Relaxed structures: Fm-3m LiCl(100) on F-43m BeSe(100)

2 cells of LiCl(100) on 2 of BeSe(100), with [010] along [001]; the film is strained by +1.4% and +1.4% in the plane and −0.7% along its normal. The learned potential PET-MAD placed the film on the substrate, for up to three pairs of terminations. DFT then relaxed up to 6 Å on each side of the interface, with the rest of the substrate held and the rest of the film rigid, and the same atoms of each slab alone.

The interface (14 Be, 16 Cl, 16 Li and 14 Se atoms), relaxed in r2SCAN+rVV10:
60
Lattice="3.6455 3.6455 0 -3.6455 3.6455 0 0 0 50.4" pbc="T T F"
Be -1.81 5.47 7.239
Se -1.821 3.479 7.314
Se 1.823 3.814 7.314
Be -3.644 3.646 8.65
Be 0.001 3.641 8.652
Se 0.007 1.82 9.959
Se -0.006 5.467 9.956
Be -1.823 1.823 11.235
Be 1.823 1.823 11.245
Se -1.823 3.646 12.519
Se 1.823 3.646 12.519
Be 0 0 13.808
Be 0 3.646 13.808
Se 0 1.823 15.097
Se 0 5.468 15.097
Be -1.823 1.823 16.386
Be 1.823 1.823 16.386
Se -1.823 3.646 17.674
Se 1.823 3.646 17.674
Be 0 0.008 18.957
Be 0 3.638 18.96
Se -0.001 5.47 20.225
Se -0.001 1.821 20.254
Be -1.79 5.462 21.531
Be 1.788 5.462 21.531
Se -1.913 3.655 22.833
Se 1.911 3.655 22.833
Be -0.001 3.268 23.539
Cl -0.001 2.184 25.361
Li -2.019 3.866 25.462
Li 2.018 3.865 25.462
Cl -0.002 5.655 25.606
Cl -1.854 3.923 28.018
Cl 1.849 3.923 28.018
Li -0.003 5.706 28.002
Li -0.004 2.15 28.108
Cl -0.003 2.1 30.547
Li -1.825 3.923 30.547
Li 1.82 3.923 30.547
Cl -0.003 5.746 30.547
Li -0.003 2.1 33.07
Cl -1.825 3.923 33.07
Cl 1.82 3.923 33.07
Li -0.003 5.746 33.07
Cl -0.003 2.1 35.593
Li -1.825 3.923 35.593
Li 1.82 3.923 35.593
Cl -0.003 5.746 35.593
Li -0.003 2.1 38.116
Cl -1.825 3.923 38.116
Cl 1.82 3.923 38.116
Li -0.003 5.746 38.116
Cl -0.003 2.098 40.61
Cl -0.003 5.743 40.61
Li -1.815 3.93 40.675
Li 1.83 3.93 40.675
Li 0 2.104 43.021
Li 0 5.75 43.021
Cl -1.822 3.921 43.195
Cl 1.823 3.921 43.195

The strained slab of Fm-3m LiCl(100) alone (16 Cl and 16 Li atoms), relaxed in r2SCAN+rVV10:
32
Lattice="3.6455 3.6455 0 -3.6455 3.6455 0 0 0 32" pbc="T T F"
Cl -0.002 2.089 7.137
Cl -0.002 5.734 7.137
Li -1.826 3.915 7.311
Li 1.819 3.915 7.311
Li -0.003 2.093 9.658
Cl -1.825 3.913 9.722
Cl 1.821 3.913 9.722
Li -0.003 5.738 9.658
Cl -0.003 2.093 12.215
Li -1.825 3.915 12.215
Li 1.82 3.915 12.215
Cl -0.003 5.738 12.215
Li -0.003 2.093 14.738
Cl -1.825 3.915 14.738
Cl 1.82 3.915 14.738
Li -0.003 5.738 14.738
Cl -0.003 2.093 17.261
Li -1.825 3.915 17.261
Li 1.82 3.915 17.261
Cl -0.003 5.738 17.261
Li -0.003 2.093 19.784
Cl -1.825 3.915 19.784
Cl 1.82 3.915 19.784
Li -0.003 5.738 19.784
Cl -0.003 2.09 22.278
Li -1.815 3.923 22.343
Li 1.83 3.923 22.343
Cl -0.003 5.735 22.278
Li 0 2.096 24.689
Li 0 5.742 24.689
Cl -1.822 3.913 24.863
Cl 1.823 3.913 24.863

The interface (14 Be, 16 Cl, 16 Li and 14 Se atoms), relaxed in r2SCAN+rVV10:
60
Lattice="3.6455 3.6455 0 -3.6455 3.6455 0 0 0 51.84" pbc="T T F"
Se -1.826 3.645 6.543
Be -3.177 3.644 8.091
Be -0.479 3.645 8.094
Se 0.001 1.821 9.248
Se -0.004 5.468 9.25
Be 1.821 1.847 10.549
Be 1.821 5.441 10.545
Se -1.822 3.642 11.816
Se 1.824 3.645 11.839
Be 0 0 13.107
Be 0 3.646 13.107
Se 0 1.823 14.396
Se 0 5.468 14.396
Be -1.823 1.823 15.685
Be 1.823 1.823 15.685
Se -1.823 3.646 16.974
Se 1.823 3.646 16.974
Be 0 0 18.262
Be 0 3.646 18.262
Se -0.003 5.468 19.534
Se -0.003 1.823 19.551
Be -1.803 5.469 20.822
Be 1.797 5.469 20.821
Se -1.828 3.646 22.123
Se 1.818 3.647 22.123
Be -0.006 0.448 23.295
Be -0.006 3.201 23.295
Se 0.004 1.825 24.808
Cl -1.888 3.647 27.645
Cl 1.758 3.651 27.645
Li -0.075 1.831 27.772
Li -0.072 5.478 27.818
Cl -0.065 1.826 30.206
Li -1.89 3.65 30.152
Li 1.755 3.65 30.152
Cl -0.066 5.472 30.214
Li -0.066 1.826 32.712
Cl -1.889 3.649 32.712
Cl 1.757 3.649 32.712
Li -0.066 5.472 32.712
Cl -0.066 1.826 35.235
Li -1.889 3.649 35.235
Li 1.757 3.649 35.235
Cl -0.066 5.472 35.235
Li -0.066 1.826 37.758
Cl -1.889 3.649 37.758
Cl 1.757 3.649 37.758
Li -0.066 5.472 37.758
Cl -0.066 1.826 40.28
Li -1.889 3.649 40.28
Li 1.757 3.649 40.28
Cl -0.066 5.472 40.28
Li -0.056 1.834 42.84
Cl -1.889 3.646 42.775
Cl 1.756 3.646 42.775
Li -0.056 5.479 42.84
Li -1.886 3.653 45.186
Li 1.76 3.653 45.186
Cl -0.063 1.824 45.36
Cl -0.063 5.469 45.36
